Relaxed crystal structures

SnPTe3 (R-3), relaxed in HSE06+D3:
{"group": "R-3", "cell": {"a": 7.255, "c": 20.152}, "sites": [["Sn", "6c", 0, 0, 0.1859], ["P", "6c", 0, 0, 0.445], ["Te", "18f", 0.0597, 0.3462, 0.5922]]}

BiSiTe3 (R-3), relaxed in HSE06+D3:
{"group": "R-3", "cell": {"a": 7.181, "c": 20.871}, "sites": [["Bi", "6c", 0, 0, 0.1673], ["Si", "6c", 0, 0, 0.4451], ["Te", "18f", 0.0019, 0.3296, 0.5946]]}

BiSiSe3 (R-3), relaxed in HSE06+D3:
{"group": "R-3", "cell": {"a": 6.719, "c": 19.749}, "sites": [["Bi", "6c", 0, 0, 0.1672], ["Si", "6c", 0, 0, 0.4424], ["Se", "18f", 0.0026, 0.3228, 0.5938]]}

SbSiSe3 (R-3), relaxed in HSE06+D3:
{"group": "R-3", "cell": {"a": 6.614, "c": 19.651}, "sites": [["Sb", "6c", 0, 0, 0.1663], ["Si", "6c", 0, 0, 0.4423], ["Se", "18f", 0.0008, 0.3284, 0.5928]]}

GeSbSe3 (R-3), relaxed in HSE06+D3:
{"group": "R-3", "cell": {"a": 6.69, "c": 19.577}, "sites": [["Sb", "6c", 0, 0, 0.1676], ["Ge", "6c", 0, 0, 0.4396], ["Se", "18f", -0.0016, 0.3377, 0.5942]]}

SiAsSe3 (R-3), relaxed in HSE06+D3:
{"group": "R-3", "cell": {"a": 6.345, "c": 20.332}, "sites": [["As", "6c", 0, 0, 0.1885], ["Si", "6c", 0, 0, 0.4443], ["Se", "18f", -0.0072, 0.3372, 0.5905]]}

BiGeSe3 (R-3), relaxed in HSE06+D3:
{"group": "R-3", "cell": {"a": 6.792, "c": 19.707}, "sites": [["Bi", "6c", 0, 0, 0.1669], ["Ge", "6c", 0, 0, 0.4398], ["Se", "18f", 0.001, 0.3326, 0.5951]]}

PbPTe3 (R-3), relaxed in HSE06+D3:
{"group": "R-3", "cell": {"a": 7.363, "c": 19.954}, "sites": [["Pb", "6c", 0, 0, 0.1852], ["P", "6c", 0, 0, 0.4442], ["Te", "18f", 0.0495, 0.3344, 0.5958]]}

SbSiSe3 (P21/c), relaxed in HSE06+D3:
{"group": "P2_1/c", "cell": {"a": 6.671, "b": 7.772, "c": 11.135, "beta": 122.62}, "sites": [["Sb", "4e", 0.2309, 0.0489, 0.2577], ["Si", "4e", 0.1479, 0.6001, 0.0624], ["Se", "4e", 0.0715, 0.1815, 0.9316], ["Se", "4e", 0.3242, 0.6993, 0.9496], ["Se", "4e", 0.4177, 0.0331, 0.7701]]}

SbSiSe3 (P-31m), relaxed in HSE06+D3:
{"group": "P-31m", "cell": {"a": 6.608, "c": 6.573}, "sites": [["Sb", "2c", "1/3", "2/3", 0], ["Si", "2e", 0, 0, 0.1724], ["Se", "6k", 0.3281, 0, 0.278]]}
